Relaxed surfaces of GaIrMn6 (Fm-3m)

Miller indices refer to the conventional cell with roughly a = 7.6 Å. A slab's termination, or an adsorbate's site, needn't be the most stable one. Unless it was free, the lattice is the bulk crystal's, which may come from another functional.

A (111) slab (3 Ga, 3 Ir and 18 Mn atoms, net moment 20.2 μB), relaxed in r2SCAN with the first 8 atoms held:
24
Lattice="5.4013 0 0 2.6416 4.7113 0 0 0 25.3831" pbc="T T F"
Ir 2.642 1.547 11.585
Mn 5.342 1.547 11.585
Mn 3.962 3.903 11.585
Mn 6.663 3.903 11.585
Mn 1.262 0.739 13.798
Mn 3.962 0.739 13.798
Mn 2.583 3.095 13.798
Ga 5.283 3.095 13.798
Mn 1.425 0.835 7.121
Mn 4.131 0.831 7.073
Mn 2.745 3.197 7.073
Ir 5.439 3.186 7.31
Ga 0.008 0.005 9.366
Mn 2.719 0.013 9.385
Mn 1.341 2.365 9.385
Mn 4.015 2.352 9.358
Mn 3.887 2.277 16.027
Mn 6.603 2.277 16.003
Mn 5.216 4.646 16.003
Ir 7.922 4.641 15.984
Mn 5.227 1.474 18.221
Mn 3.842 3.838 18.221
Mn 6.559 3.842 18.171
Ga 2.549 1.493 18.373

A (100) slab (3 Ga, 3 Ir and 18 Mn atoms, net moment 21.4 μB), relaxed in r2SCAN with the first 8 atoms held:
24
Lattice="5.4013 0 0 -0.118 5.4 0 0 0 23.972" pbc="T T F"
Ir 0 0 11.021
Mn 2.701 0 11.021
Mn -0.059 2.7 11.021
Ga 2.642 2.7 11.021
Mn 1.321 1.35 12.951
Mn 4.021 1.35 12.951
Mn 1.262 4.05 12.951
Mn 3.962 4.05 12.951
Mn 2.701 0 6.999
Mn -0.059 2.7 6.999
Ga 0 0 7.082
Ir 2.642 2.7 7.4
Mn 1.303 1.331 9.095
Mn 4.043 1.329 9.058
Mn 1.24 4.071 9.058
Mn 3.981 4.069 9.095
Ga 0 0 14.845
Mn 2.701 0 14.886
Mn -0.059 2.7 14.886
Ir 2.642 2.7 14.862
Mn 3.919 1.451 16.77
Mn 1.365 3.95 16.77
Mn 1.215 1.242 16.863
Mn 4.068 4.158 16.863

A (110) slab (4 Ga, 4 Ir and 24 Mn atoms, net moment 27.6 μB), relaxed in r2SCAN with the first 16 atoms held:
32
Lattice="5.46 0 0 0 7.5547 0 0 0 23.875" pbc="T T F"
Mn 0 0 9.89
Ir 2.73 0 9.89
Mn 0 3.777 9.89
Ga 2.73 3.777 9.89
Mn 1.365 1.889 11.255
Mn 4.095 1.889 11.255
Mn 1.365 5.666 11.255
Mn 4.095 5.666 11.255
Ga 0 0 12.62
Mn 2.73 0 12.62
Ir 0 3.777 12.62
Mn 2.73 3.777 12.62
Mn 1.365 1.889 13.985
Mn 4.095 1.889 13.985
Mn 1.365 5.666 13.985
Mn 4.095 5.666 13.985
Ga 0 0 7.109
Mn 2.73 3.777 7.08
Mn 2.73 0 7.156
Ir 0 3.777 7.402
Mn 1.359 1.873 8.468
Mn 4.101 1.873 8.468
Mn 1.359 5.681 8.468
Mn 4.101 5.681 8.468
Mn 0 0 15.408
Ir 2.73 0 15.357
Mn 0 3.777 15.355
Ga 2.73 3.777 15.528
Mn 1.375 1.808 16.71
Mn 4.085 1.808 16.71
Mn 1.375 5.747 16.71
Mn 4.085 5.747 16.71

A (331) slab (6 Ga, 6 Ir and 36 Mn atoms, net moment 41.9 μB), relaxed in r2SCAN with the first 20 atoms held:
48
Lattice="5.46 0 0 2.73 11.6562 0 0 0 24.9363" pbc="T T F"
Ir 2.73 0.639 10.699
Mn 5.46 0.639 10.699
Mn 4.095 6.468 10.699
Mn 6.825 6.468 10.699
Mn 1.365 2.795 11.583
Mn 4.095 2.795 11.583
Mn 2.73 8.623 11.583
Ga 5.46 8.623 11.583
Mn 2.73 4.951 12.468
Ir 5.46 4.951 12.468
Mn 4.095 10.779 12.468
Mn 6.825 10.779 12.468
Mn 2.73 1.279 13.353
Ga 5.46 1.279 13.353
Mn 4.095 7.107 13.353
Mn 6.825 7.107 13.353
Mn 1.365 3.435 14.238
Mn 4.095 3.435 14.238
Ir 2.73 9.263 14.238
Mn 5.46 9.263 14.238
Mn 2.73 3.594 7.127
Ir 5.46 3.728 7.412
Mn 2.73 0.006 8.037
Mn 1.375 5.846 7.984
Mn 4.085 5.846 7.984
Ga 2.73 11.612 7.992
Mn 5.46 8.039 8.839
Mn 1.358 2.117 8.898
Mn 4.102 2.117 8.898
Ir 2.73 7.928 9.074
Ga 2.73 4.294 9.837
Mn 5.46 4.322 9.845
Mn 4.087 10.13 9.758
Mn 6.833 10.13 9.758
Mn 5.46 5.556 15.113
Mn 4.102 11.406 15.091
Mn 6.818 11.406 15.091
Ga 2.73 5.636 15.279
Ir 2.73 1.925 15.995
Mn 4.101 7.771 16.033
Mn 6.819 7.771 16.033
Mn 5.46 1.929 16.05
Mn 1.376 3.994 16.907
Mn 4.084 3.994 16.907
Mn 2.73 9.97 16.858
Ga 5.46 9.82 17.07
Mn 1.383 0.472 17.716
Mn 4.077 0.472 17.716
